Relaxed point defects in BaNb4O11 (P6322)

Each is one defect in a periodic cell, named by the atoms that it adds and removes. Nearby atoms may have rearranged, and its site needn't be the most stable one. Unless it was free, the lattice is the bulk crystal's, which may come from another functional.

O in place of one Nb atom (Ba6Nb23O67, charge +3, atomic moments summing to 1.7 μB), loosely relaxed in r2SCAN:
96
Lattice="9.5031 5.4866 0 0 10.9732 0 0 0 12.4578" pbc="T T T"
Nb 1.046 1.844 0.031
Nb 0.608 5.485 0.037
Nb 7.117 5.466 0.003
O 8.554 6.913 0.033
Nb 7.537 8.908 0.028
O 1.438 10.981 0.036
O 7.944 10.982 0.032
Nb 7.594 13.026 0.002
Nb 4.298 3.556 0.084
O 2.848 8.57 0.38
O 0.044 3.618 0.454
O 6.299 14.506 0.461
O 5.192 12.45 0.756
O 4.689 11.827 1.801
O 6.959 5.836 1.913
O 0.706 5.937 1.892
O 4.768 7.458 1.857
O 7.155 8.652 1.865
O 0.794 8.772 1.916
O 1.594 1.926 1.954
O 3.945 3.42 2.013
O 7.914 12.892 1.962
Ba 3.261 9.365 2.889
Ba 9.413 9.202 3.128
Nb 9.496 12.93 3.101
Nb 3.084 2.12 3.243
Nb 6.291 7.238 3.171
Ba 6.364 14.593 3.172
O 1.706 7.5 4.192
O 2.207 3.311 4.323
O 5.602 5.835 4.33
O 7.892 7.435 4.276
O 5.367 8.586 4.256
O 8.898 11.429 4.328
O 2.583 11.456 4.272
O 4.724 13.039 4.384
O 8.627 14.141 4.372
O 3.193 9.154 5.705
O 9.494 9.146 5.784
O 6.352 3.691 5.89
Nb 1.944 7.497 6.061
O 0.901 1.485 6.22
O 3.809 4.195 6.245
O 1.476 5.514 6.232
Nb 5.214 5.463 6.24
O 3.885 6.892 6.217
Nb 8.375 7.49 6.227
Nb 5.232 8.958 6.181
O 7.139 9.531 6.174
O 4.69 10.935 6.213
Nb 2.401 10.991 6.199
Nb 8.649 10.986 6.21
O 8.212 5.532 6.256
O 0.919 9.554 6.255
O 7.053 12.17 6.253
Nb 5.279 12.864 6.258
Nb 8.422 14.639 6.284
Nb 1.947 3.475 6.393
O 6.343 7.217 6.607
O 9.464 12.851 6.648
O 3.211 12.815 6.715
O 2.227 7.697 8.142
O 8.599 7.853 8.122
O 4.743 8.895 8.075
O 8.853 10.554 8.132
O 5.559 5.075 8.17
O 2.606 10.534 8.161
O 5.372 13.298 8.175
O 7.88 14.493 8.184
O 1.636 3.524 8.255
Nb 3.105 8.926 9.171
Nb 6.247 3.665 9.307
Ba 6.357 7.302 9.308
Ba 9.438 12.786 9.318
Nb 9.446 9.142 9.39
Ba 3.151 12.685 9.493
O 4.713 10.42 10.411
O 6.969 5.054 10.55
O 4.037 7.815 10.53
O 1.613 9.112 10.508
O 7.859 9.051 10.539
O 0.783 2.275 10.58
O 4.793 3.406 10.637
O 0.616 5.088 10.561
O 7.119 13.178 10.639
O 4.632 10.505 11.72
O 0.077 7.359 12.016
O 6.311 7.364 12.003
O 2.899 2.297 12.12
O 2.566 6.186 12.33
O 2.557 4.74 12.361
O 4.96 5.464 12.44
Nb 4.318 7.364 12.432
Nb 1.072 9.15 12.405
O 5.348 9.514 12.401
O 8.56 14.996 12.431

O in place of one Nb atom (Ba6Nb23O67, charge -1), loosely relaxed in r2SCAN:
96
Lattice="9.5031 5.4866 0 0 10.9732 0 0 0 12.4578" pbc="T T T"
Nb 1.115 1.707 0.032
Nb 4.35 3.51 0.005
Nb 1.03 5.495 0.005
O 2.65 4.611 0.071
O 8.635 6.897 0.078
O 7.63 10.954 0.067
O 2.354 7.101 0.164
O 3.094 9.136 0.346
O 0.127 3.671 0.379
O 6.331 3.745 0.544
O 1.566 1.83 1.932
O 0.624 5.867 1.903
O 4.75 7.505 1.889
O 0.848 8.635 1.916
O 7.225 8.707 1.902
O 7.857 12.925 1.945
O 4.053 3.256 1.96
O 7.011 5.929 1.955
O 4.11 11.392 2.106
Ba 3.133 9.196 3.045
Nb 3.3 12.723 2.962
Ba 0.06 3.643 3.112
Nb 6.341 7.38 3.072
Nb 9.404 12.78 3.081
Ba 6.351 3.707 3.164
O 5.69 5.913 4.335
O 1.619 7.387 4.254
O 7.904 7.539 4.307
O 5.355 8.622 4.315
O 8.818 11.362 4.33
O 8.634 14.125 4.344
O 2.279 3.141 4.363
O 2.5 11.381 4.372
O 4.759 12.979 4.377
O 0.009 3.71 5.805
O 3.074 9.094 5.816
O 6.415 14.597 5.845
Nb 2.04 7.25 6.095
Nb 2.045 3.411 6.177
O 1.776 5.404 6.211
Nb 5.492 5.452 6.216
O 7.899 5.567 6.183
O 4.013 6.879 6.226
Nb 8.353 7.55 6.227
Nb 5.108 8.937 6.217
O 7.102 9.506 6.226
O 4.635 10.926 6.248
Nb 2.362 11.007 6.219
Nb 5.178 12.964 6.238
Nb 8.501 14.648 6.249
O 0.855 1.489 6.261
O 4.048 4.051 6.256
O 0.757 9.824 6.317
Nb 8.462 10.968 6.253
O 6.971 12.15 6.304
O 0.006 7.316 6.586
O 6.331 7.318 6.672
O 3.201 12.786 6.773
O 2.191 7.702 8.106
O 8.606 7.874 8.141
O 8.873 10.563 8.092
O 7.956 14.521 8.124
O 1.675 3.521 8.231
O 5.717 5.162 8.156
O 4.715 8.95 8.16
O 5.435 13.363 8.193
O 2.546 10.543 8.265
Nb 3.032 8.931 9.21
Nb 0.134 3.595 9.349
Nb 6.338 3.707 9.319
Ba 9.408 12.728 9.326
Ba 6.372 7.395 9.36
Ba 3.232 12.758 9.48
O 0.827 2.229 10.525
O 4.77 3.635 10.536
O 7.049 5.16 10.55
O 3.99 7.698 10.493
O 1.551 8.933 10.511
O 7.951 9.079 10.545
O 7.228 13.372 10.533
O 0.74 5.072 10.563
O 3.995 10.49 10.727
O 6.381 7.444 12.038
O 4.257 10.375 12.008
O 9.46 12.704 12.002
O 2.973 2.151 12.066
O 5.316 9.369 12.161
O 1.325 10.864 12.34
Nb 7.166 5.542 12.446
O 4.953 5.561 12.416
Nb 4.333 7.445 12.407
Nb 1.002 8.905 12.432
Nb 7.646 9.066 12.44
O 5.467 12.625 12.41
O 8.608 14.993 12.434
Nb 7.311 12.983 12.451

O in place of one Nb atom (Ba6Nb23O67, charge -3), loosely relaxed in r2SCAN:
96
Lattice="9.5031 5.4866 0 0 10.9732 0 0 0 12.4578" pbc="T T T"
Nb 1.097 1.724 0.025
Nb 4.154 3.609 0.044
Nb 0.839 5.514 0.009
Nb 7.045 5.525 0.001
Nb 1.189 8.914 0.005
O 8.144 10.968 0.036
Nb 7.565 13.075 0.038
O 8.555 14.974 0.036
O 2.51 4.538 0.096
O 5.76 9.854 0.063
O 5.711 12.271 0.302
O 0.153 3.589 0.421
O 6.226 3.628 0.446
O 3.17 9.171 0.389
O 1.534 1.801 1.932
O 0.689 5.879 1.937
O 7.004 5.856 1.936
O 4.746 7.468 1.903
O 0.88 8.623 1.909
O 7.293 8.605 1.926
O 7.934 12.926 1.943
O 4.003 3.226 1.953
O 4.098 11.391 2.17
Nb 3.234 12.678 3.014
Ba 0.064 3.63 3.121
Nb 6.323 7.347 3.078
Ba 3.171 9.188 3.051
Ba 6.309 14.608 3.117
Nb 0.011 7.29 3.173
O 5.715 5.86 4.313
O 1.584 7.475 4.288
O 7.919 7.487 4.322
O 5.393 8.594 4.293
O 8.839 11.319 4.328
O 2.448 11.362 4.338
O 8.539 14.065 4.321
O 2.239 3.134 4.376
O 4.72 12.997 4.378
O 0.012 3.663 5.837
O 3.118 9.135 5.771
O 6.341 14.591 5.809
O 0.693 1.285 6.245
Nb 2.112 3.548 6.188
O 1.734 5.466 6.213
Nb 5.526 5.475 6.224
O 7.83 5.477 6.234
O 4.013 6.846 6.165
Nb 2.093 7.385 6.243
Nb 8.358 7.467 6.221
Nb 5.137 8.986 6.221
O 0.694 9.635 6.188
O 7.085 9.585 6.215
O 4.758 10.95 6.244
Nb 2.184 10.964 6.227
Nb 5.151 12.917 6.236
O 4.022 4.098 6.268
Nb 8.513 10.938 6.257
O 7.067 12.288 6.268
Nb 8.366 14.472 6.251
O 9.49 12.754 6.607
O 6.343 7.32 6.66
O 3.133 12.771 6.692
O 2.186 7.771 8.068
O 8.564 7.866 8.14
O 4.69 8.857 8.064
O 2.393 10.541 8.106
O 8.852 10.567 8.12
O 7.898 14.457 8.148
O 1.616 3.475 8.171
O 5.691 5.114 8.16
O 5.376 13.349 8.168
Nb 0.095 3.591 9.347
Ba 9.482 12.766 9.314
Nb 6.279 3.64 9.377
Ba 6.337 7.346 9.362
Nb 3.163 9.171 9.392
Ba 3.186 12.71 9.441
O 4.049 10.473 10.193
O 0.825 2.228 10.517
O 0.724 5.058 10.53
O 6.993 5.114 10.546
O 4.027 7.71 10.505
O 1.538 9.012 10.504
O 7.926 9.055 10.529
O 7.187 13.296 10.545
O 4.72 3.542 10.574
O 0.008 7.334 11.942
O 5.506 11.138 11.886
O 2.995 2.059 12.068
O 6.247 7.48 12.062
O 8.542 6.915 12.422
O 2.272 6.985 12.441
Nb 4.204 7.581 12.427
Nb 7.637 9.006 12.435
O 1.267 10.871 12.397
O 4.873 5.564 12.45

O in place of one Nb atom (Ba6Nb23O67, charge -5), loosely relaxed in r2SCAN:
96
Lattice="9.5031 5.4866 0 0 10.9732 0 0 0 12.4578" pbc="T T T"
Nb 1.071 5.403 0.008
O 5.038 5.54 0.005
O 2.34 7.045 0.045
O 8.543 6.957 0.032
O 7.677 10.977 0.036
Nb 7.392 12.986 0.028
Nb 1.014 1.607 0.077
Nb 4.487 3.61 0.062
O 2.724 4.592 0.093
O 0.177 3.637 0.391
O 3.087 9.244 0.396
O 0.91 10.726 0.39
O 6.41 3.767 0.669
O 1.624 1.85 1.929
O 0.712 5.814 1.936
O 4.751 7.414 1.901
O 7.255 8.658 1.933
O 4.079 3.28 1.977
O 7.13 5.903 1.976
O 0.843 8.542 1.96
O 7.876 12.84 1.964
O 4.217 11.438 2.198
Ba 3.144 9.212 3.009
Nb 3.314 12.737 3
Ba 0.066 3.595 3.092
Nb 0.003 7.226 3.111
Nb 6.344 7.315 3.052
Ba 6.396 14.639 3.195
O 5.726 5.86 4.323
O 1.584 7.431 4.304
O 7.918 7.502 4.323
O 5.373 8.587 4.28
O 8.858 11.267 4.349
O 2.516 11.385 4.333
O 2.264 3.136 4.386
O 4.777 13.028 4.399
O 8.577 14.016 4.356
O 0.018 3.644 5.83
O 3.14 9.116 5.755
O 6.398 14.598 5.854
O 0.799 1.35 6.235
Nb 2.084 3.494 6.216
Nb 5.494 5.453 6.233
O 7.944 5.493 6.198
O 3.989 6.793 6.169
Nb 2.091 7.363 6.232
Nb 8.392 7.455 6.22
Nb 5.174 8.975 6.189
O 7.104 9.564 6.225
O 0.773 9.669 6.172
O 4.717 10.94 6.241
Nb 2.31 10.976 6.221
Nb 8.465 14.527 6.24
O 4.02 4.093 6.286
O 1.697 5.431 6.271
Nb 8.561 10.929 6.279
O 7.054 12.203 6.28
Nb 5.215 12.92 6.256
O 0 7.266 6.622
O 6.352 7.296 6.625
O 3.202 12.781 6.716
O 4.682 8.821 8.026
O 5.772 5.126 8.129
O 2.197 7.823 8.057
O 8.566 7.832 8.131
O 8.883 10.532 8.137
O 2.438 10.574 8.127
O 8.001 14.462 8.136
O 1.613 3.41 8.191
O 5.442 13.36 8.167
Ba 6.332 7.344 9.333
Nb 0.088 3.515 9.419
Ba 0.049 7.234 9.353
Nb 3.219 9.199 9.406
Nb 6.391 14.616 9.375
Ba 3.268 12.726 9.458
O 4.271 10.442 10.121
O 0.761 2.091 10.509
O 4.806 3.674 10.508
O 0.829 4.982 10.524
O 7.15 5.112 10.507
O 3.988 7.679 10.482
O 1.555 9.111 10.533
O 7.923 9.07 10.524
O 7.232 13.261 10.47
O 6.327 7.329 11.921
O 2.838 11.927 11.939
O 2.86 2.421 11.985
O 0.004 7.136 11.994
O 8.549 14.773 12.341
Nb 7.145 5.524 12.427
Nb 4.307 7.755 12.42
Nb 1.121 8.826 12.447
Nb 7.388 9.079 12.435
O 5.499 9.422 12.433
O 5.464 12.765 12.377

O in place of one Nb atom (Ba6Nb23O67, charge -7), loosely relaxed in r2SCAN:
96
Lattice="9.5031 5.4866 0 0 10.9732 0 0 0 12.4578" pbc="T T T"
Nb 7.083 5.544 0.001
O 5.627 9.775 0.022
Nb 4.141 10.866 0.003
O 2.396 3.832 0.077
O 4.882 5.299 0.105
Nb 0.995 9.176 0.085
O 1.427 11.029 0.063
O 7.76 11.02 0.066
O 3.129 9.117 0.256
O 9.499 9.183 0.4
O 6.4 14.569 0.425
O 2.406 6.891 0.95
O 4.781 7.326 1.833
O 4.126 3.017 1.91
O 0.497 5.82 1.876
O 7.069 5.815 1.929
O 0.755 8.799 1.943
O 3.885 11.267 1.872
O 7.863 12.998 1.913
O 1.537 1.836 1.974
O 7.163 8.695 1.97
Nb 6.335 7.359 3.014
Ba 3.145 8.991 2.966
Nb 3.061 1.819 3.07
Ba 6.298 3.657 3.122
Ba 9.467 9.081 3.065
Nb 9.436 12.645 3.068
O 2.294 3.14 4.203
O 7.895 7.367 4.214
O 8.715 11.344 4.22
O 5.592 5.813 4.324
O 1.523 7.44 4.252
O 5.343 8.553 4.27
O 2.551 11.268 4.252
O 4.79 12.885 4.326
O 8.527 14.103 4.332
O 3.136 9.106 5.709
O 9.477 9.121 5.729
O 6.313 14.601 5.849
O 0.911 1.435 6.149
O 3.776 4.26 6.129
O 8.132 5.495 6.129
O 7.019 12.077 6.137
Nb 5.242 5.433 6.161
O 1.404 5.536 6.19
O 3.881 6.917 6.217
Nb 1.9 7.515 6.203
Nb 5.151 8.854 6.205
O 7.104 9.416 6.184
O 0.871 9.557 6.194
O 4.654 10.863 6.219
Nb 2.375 10.987 6.186
Nb 5.289 12.784 6.17
Nb 8.403 14.62 6.163
Nb 1.933 3.46 6.306
Nb 8.346 7.497 6.267
Nb 8.64 10.89 6.336
O 6.284 7.185 6.608
O 3.237 12.809 6.612
O 9.401 12.835 6.63
O 8.576 7.589 8.036
O 1.735 3.645 8.064
O 5.636 5.059 8.096
O 2.197 7.874 8.097
O 4.706 8.933 8.092
O 2.506 10.605 8.094
O 8.579 10.662 8.092
O 5.429 13.283 8.111
O 7.948 14.483 8.125
Ba 3.077 1.892 9.304
Ba 6.398 7.335 9.307
Nb 6.363 14.608 9.285
Ba 0.049 7.162 9.367
Nb 3.129 9.169 9.408
O 3.861 10.641 10.45
O 0.872 2.067 10.539
O 4.751 3.474 10.499
O 6.926 5.093 10.497
O 4.139 7.954 10.507
O 1.552 9.04 10.514
O 7.611 9.159 10.548
O 7.281 13.308 10.502
O 0.443 5.126 10.743
O 2.782 6.019 11.2
O 6.181 7.315 12.028
O 3.181 12.681 11.983
O 0.084 7.367 12.07
Nb 1.105 2.057 12.301
Nb 1.206 5.458 12.32
Nb 3.963 7.096 12.339
Nb 7.508 8.948 12.305
O 8.661 15.232 12.323
Nb 4.42 3.282 12.422
O 8.538 6.99 12.435
O 5.512 12.443 12.384
Nb 7.553 12.848 12.431

O in place of one Nb atom (Ba6Nb23O67, charge +4, atomic moments summing to 2.5 μB), loosely relaxed in r2SCAN:
96
Lattice="9.5031 5.4866 0 0 10.9732 0 0 0 12.4578" pbc="T T T"
Nb 1.051 1.896 0.023
Nb 0.593 5.514 0.009
O 2.551 4.765 0.076
O 1.397 11.028 0.097
O 0.017 3.647 0.431
O 2.858 8.627 0.361
O 6.218 14.35 0.407
O 5.612 11.603 1.537
O 4.75 7.475 1.842
O 7.131 8.658 1.832
O 1.547 2.013 1.947
O 4.08 2.963 1.875
O 6.922 5.82 1.881
O 0.67 5.959 1.877
O 0.771 8.776 1.886
O 7.899 12.922 1.914
O 5.449 11.151 2.658
Ba 3.159 9.274 2.939
Ba 9.358 9.238 3.117
Nb 9.46 12.941 3.058
Ba 6.333 14.59 3.144
Nb 6.283 7.241 3.168
Nb 2.998 2.145 3.296
O 1.657 7.491 4.189
O 5.357 8.589 4.237
O 2.56 11.462 4.227
O 2.188 3.445 4.277
O 5.572 5.841 4.301
O 7.876 7.437 4.254
O 8.847 11.46 4.316
O 8.6 14.172 4.342
O 4.664 13.105 4.405
O 3.176 9.169 5.692
O 9.472 9.168 5.77
O 6.335 3.714 5.872
Nb 1.923 7.51 6.054
O 0.887 1.513 6.182
O 3.785 4.215 6.247
O 1.447 5.536 6.234
Nb 5.189 5.478 6.222
O 8.208 5.55 6.243
O 3.868 6.911 6.194
Nb 8.364 7.505 6.215
Nb 5.225 8.977 6.161
O 0.907 9.568 6.227
O 7.121 9.553 6.157
Nb 2.387 11.002 6.202
O 4.666 10.955 6.175
Nb 8.629 11.01 6.193
O 7.031 12.194 6.244
Nb 8.406 14.657 6.232
Nb 5.258 12.885 6.251
Nb 1.922 3.496 6.385
O 6.33 7.231 6.585
O 9.442 12.877 6.632
O 3.183 1.86 6.697
O 5.55 5.092 8.149
O 2.235 7.712 8.135
O 8.597 7.865 8.11
O 4.744 8.933 8.061
O 2.591 10.552 8.128
O 8.834 10.578 8.129
O 1.622 3.548 8.24
O 5.339 13.315 8.168
O 7.87 14.516 8.167
Nb 3.116 8.944 9.153
Nb 6.265 3.676 9.252
Ba 6.35 7.315 9.285
Ba 9.45 12.808 9.285
Nb 9.424 9.17 9.368
Ba 3.118 12.691 9.468
O 4.819 10.466 10.398
O 6.916 5.051 10.549
O 4.025 7.858 10.525
O 7.84 9.091 10.514
O 1.622 9.201 10.486
O 0.777 2.321 10.58
O 4.75 3.419 10.607
O 0.659 5.101 10.554
O 7.122 13.187 10.587
O 4.688 10.563 11.696
O 0.131 7.405 11.965
O 6.295 7.377 11.974
O 2.931 2.25 12.101
Nb 4.277 3.6 12.448
O 4.955 5.478 12.446
Nb 7.128 5.488 12.443
O 2.567 6.204 12.383
O 8.528 6.933 12.448
Nb 4.318 7.394 12.435
Nb 1.098 9.2 12.378
O 5.361 9.55 12.416
O 7.955 11.039 12.444
Nb 7.66 13.08 12.388
O 8.545 15.021 12.41
Nb 7.523 8.919 12.455

O in place of one Nb atom (Ba6Nb23O67, charge +2, atomic moments summing to 0.9 μB), loosely relaxed in r2SCAN:
96
Lattice="9.5031 5.4866 0 0 10.9732 0 0 0 12.4578" pbc="T T T"
Nb 1.034 1.853 0.022
Nb 0.602 5.481 0.036
Nb 7.116 5.459 0.004
O 8.549 6.916 0.031
Nb 7.49 8.92 0.013
O 1.409 10.987 0.039
O 7.905 10.975 0.026
Nb 7.576 13.008 0.03
Nb 4.293 3.562 0.098
O 0.028 3.624 0.443
O 2.856 8.58 0.372
O 6.295 14.505 0.458
O 5.219 12.449 0.775
O 4.705 11.816 1.822
O 1.599 1.942 1.944
O 6.974 5.832 1.916
O 0.688 5.926 1.899
O 4.765 7.434 1.86
O 7.15 8.647 1.861
O 0.811 8.762 1.921
O 3.957 3.422 2.011
O 7.941 12.91 1.953
Ba 3.257 9.344 2.9
Nb 0.044 7.436 3.138
Ba 9.414 9.195 3.122
Nb 3.085 2.1 3.242
Nb 6.277 7.238 3.159
Ba 6.374 14.587 3.165
O 1.694 7.521 4.227
O 2.213 3.311 4.315
O 5.62 5.832 4.332
O 7.898 7.437 4.276
O 5.377 8.586 4.256
O 8.898 11.418 4.329
O 2.6 11.46 4.252
O 4.735 13.05 4.382
O 8.625 14.134 4.375
O 3.197 9.165 5.704
O 0.001 3.667 5.78
O 6.364 3.688 5.887
O 0.906 1.488 6.209
O 3.817 4.217 6.242
Nb 5.246 5.456 6.25
O 3.915 6.907 6.227
Nb 1.972 7.51 6.151
Nb 8.38 7.496 6.207
Nb 5.224 8.952 6.193
O 7.147 9.525 6.18
O 0.914 9.577 6.242
O 4.699 10.939 6.215
Nb 2.403 10.995 6.235
Nb 8.65 10.986 6.216
O 7.057 12.164 6.244
O 1.492 5.523 6.251
O 8.2 5.54 6.259
Nb 5.285 12.862 6.252
Nb 8.433 14.642 6.286
Nb 1.959 3.489 6.379
O 6.351 7.225 6.608
O 9.463 12.851 6.649
O 3.221 1.861 6.702
O 2.224 7.824 8.117
O 8.609 7.854 8.117
O 4.744 8.894 8.074
O 2.605 10.563 8.136
O 8.856 10.558 8.134
O 1.641 3.533 8.244
O 5.595 5.07 8.163
O 5.394 13.312 8.164
O 7.907 14.492 8.179
Nb 6.277 3.645 9.334
Ba 6.364 7.293 9.303
Nb 3.177 9.003 9.29
Ba 9.478 12.789 9.321
Nb 9.455 9.134 9.38
Ba 3.182 12.706 9.493
O 4.274 10.421 10.394
O 7.001 5.06 10.542
O 3.976 7.651 10.466
O 7.884 9.027 10.535
O 1.576 9.09 10.518
O 0.796 2.27 10.568
O 4.806 3.428 10.633
O 0.621 5.085 10.564
O 7.148 13.199 10.63
O 4.584 10.497 11.784
O 0.062 7.35 12.033
O 6.316 7.334 11.985
O 2.895 2.314 12.117
O 5.344 9.354 12.168
O 2.553 4.748 12.377
O 4.965 5.466 12.437
O 2.553 6.198 12.384
Nb 4.319 7.384 12.413
Nb 1.061 9.151 12.41
O 8.56 14.993 12.448

O in place of one Nb atom (Ba6Nb23O67, charge -2, atomic moments summing to 0.9 μB), loosely relaxed in r2SCAN:
96
Lattice="9.5031 5.4866 0 0 10.9732 0 0 0 12.4578" pbc="T T T"
Nb 1.152 1.727 0.013
Nb 4.138 3.616 0.026
Nb 0.807 5.503 0.011
Nb 7.073 5.518 0.004
Nb 1.229 8.925 0.008
O 8.144 10.955 0.039
Nb 7.607 13.111 0.046
O 8.57 14.981 0.039
O 2.474 4.484 0.093
O 5.724 9.927 0.068
O 5.675 12.153 0.216
O 0.14 3.564 0.417
O 3.185 9.134 0.392
O 6.233 14.568 0.424
O 1.548 1.84 1.92
O 4.039 3.202 1.921
O 0.681 5.873 1.934
O 6.989 5.865 1.922
O 4.748 7.473 1.893
O 0.878 8.602 1.902
O 7.258 8.63 1.908
O 7.906 12.903 1.938
O 4.077 11.379 2.133
Nb 3.242 12.676 3.011
Ba 0.037 3.626 3.128
Nb 6.308 7.358 3.098
Ba 3.167 9.192 3.057
Ba 6.328 14.622 3.114
Nb 0.018 7.287 3.19
O 5.7 5.872 4.31
O 1.581 7.469 4.288
O 7.91 7.485 4.319
O 5.388 8.601 4.297
O 8.833 11.32 4.33
O 2.45 11.368 4.33
O 8.55 14.07 4.323
O 2.236 3.158 4.363
O 4.722 13.005 4.361
O 0.004 3.67 5.839
O 3.118 9.137 5.774
O 6.348 14.596 5.809
O 0.696 1.28 6.237
Nb 2.109 3.574 6.17
O 1.746 5.485 6.217
Nb 5.526 5.479 6.228
O 7.837 5.478 6.231
O 4.022 6.876 6.195
Nb 8.37 7.465 6.223
Nb 5.132 8.983 6.244
O 0.717 9.63 6.213
O 7.067 9.587 6.213
Nb 2.211 10.976 6.22
O 4.718 10.957 6.23
Nb 5.147 12.923 6.225
O 4.027 4.107 6.262
Nb 2.082 7.41 6.273
Nb 8.489 10.943 6.256
O 7.047 12.276 6.258
Nb 8.379 14.485 6.253
O 9.485 12.754 6.611
O 3.126 1.821 6.679
O 6.346 7.32 6.668
O 2.197 7.785 8.092
O 8.564 7.86 8.142
O 4.714 8.929 8.107
O 2.434 10.56 8.111
O 8.831 10.571 8.122
O 7.899 14.453 8.15
O 1.597 3.497 8.168
O 5.694 5.099 8.161
O 5.378 13.341 8.164
Nb 0.08 3.605 9.33
Ba 9.475 12.773 9.311
Ba 6.34 7.33 9.358
Nb 3.172 9.222 9.417
Ba 3.17 12.738 9.409
Nb 6.284 14.599 9.368
O 3.921 10.527 10.366
O 0.833 2.265 10.531
O 0.697 5.066 10.536
O 4.049 7.744 10.515
O 1.534 8.993 10.509
O 7.894 9.061 10.532
O 4.72 3.541 10.566
O 6.989 5.096 10.552
O 7.175 13.261 10.559
O 5.642 11.085 11.846
O 0.015 7.351 11.965
O 3.043 2.011 12.054
O 6.254 7.476 12.071
O 4.866 5.544 12.446
O 2.274 6.936 12.417
O 8.556 6.913 12.412
Nb 4.183 7.498 12.423
Nb 7.683 8.938 12.434
O 1.279 10.874 12.41

O in place of one Nb atom (Ba6Nb23O67, charge -4, atomic moments summing to 0.9 μB), loosely relaxed in r2SCAN:
96
Lattice="9.5031 5.4866 0 0 10.9732 0 0 0 12.4578" pbc="T T T"
Nb 1.049 5.43 0.025
O 7.622 10.974 0.035
Nb 7.331 12.96 0.024
Nb 1.016 1.657 0.059
Nb 4.472 3.64 0.07
O 2.745 4.706 0.08
O 8.576 6.948 0.079
O 2.408 7.157 0.164
O 0.95 10.737 0.301
O 0.173 3.683 0.37
O 3.064 9.125 0.404
O 6.389 3.768 0.659
O 1.605 1.866 1.909
O 0.694 5.837 1.929
O 4.788 7.403 1.914
O 7.285 8.647 1.917
O 7.861 12.853 1.946
O 4.055 3.258 1.955
O 7.133 5.889 1.964
O 0.814 8.579 1.957
O 4.144 11.389 2.142
Ba 3.144 9.151 3.036
Nb 3.297 12.694 2.995
Ba 0.075 3.621 3.103
Nb 6.371 7.309 3.065
Nb 9.484 12.745 3.123
Ba 6.369 14.63 3.197
O 5.75 5.859 4.324
O 1.565 7.421 4.304
O 7.945 7.502 4.319
O 5.396 8.586 4.28
O 8.827 11.286 4.344
O 2.502 11.364 4.324
O 2.27 3.121 4.376
O 4.769 12.987 4.377
O 8.57 14.04 4.352
O 0.022 3.667 5.825
O 3.132 9.095 5.758
O 6.406 14.584 5.852
O 0.822 1.385 6.241
Nb 2.079 3.469 6.201
Nb 5.504 5.441 6.228
O 7.942 5.506 6.21
O 4.017 6.81 6.16
Nb 2.091 7.329 6.239
Nb 8.402 7.474 6.222
Nb 5.161 8.946 6.193
O 7.103 9.537 6.233
O 0.772 9.699 6.177
O 4.679 10.925 6.239
Nb 2.332 10.967 6.229
Nb 5.201 12.922 6.246
Nb 8.479 14.555 6.247
O 4.034 4.072 6.265
O 1.738 5.419 6.264
Nb 8.526 10.936 6.27
O 7.013 12.165 6.284
O 6.361 7.288 6.63
O 9.489 12.755 6.613
O 3.203 12.776 6.726
O 4.685 8.822 8.043
O 5.759 5.119 8.133
O 2.195 7.796 8.057
O 8.59 7.845 8.134
O 8.883 10.537 8.13
O 2.443 10.553 8.135
O 7.995 14.469 8.136
O 1.636 3.432 8.201
O 5.443 13.353 8.168
Ba 0.031 7.234 9.343
Ba 6.363 7.343 9.311
Nb 0.11 3.547 9.398
Nb 3.221 9.175 9.414
Nb 6.379 14.618 9.368
Ba 3.271 12.713 9.458
O 4.229 10.422 10.18
O 0.766 2.117 10.513
O 4.807 3.676 10.523
O 0.824 5.007 10.538
O 7.154 5.107 10.508
O 4.007 7.653 10.497
O 1.558 9.062 10.549
O 7.941 9.077 10.539
O 7.224 13.264 10.485
O 6.401 7.322 11.88
O 2.851 2.483 11.974
O 0.001 7.135 12.005
O 2.849 11.993 11.959
O 8.522 14.786 12.342
Nb 7.185 5.505 12.43
Nb 4.435 7.664 12.403
Nb 1.022 8.869 12.437
Nb 7.409 9.075 12.431
O 5.473 9.37 12.449
O 5.425 12.761 12.39
O 5.068 5.575 12.455
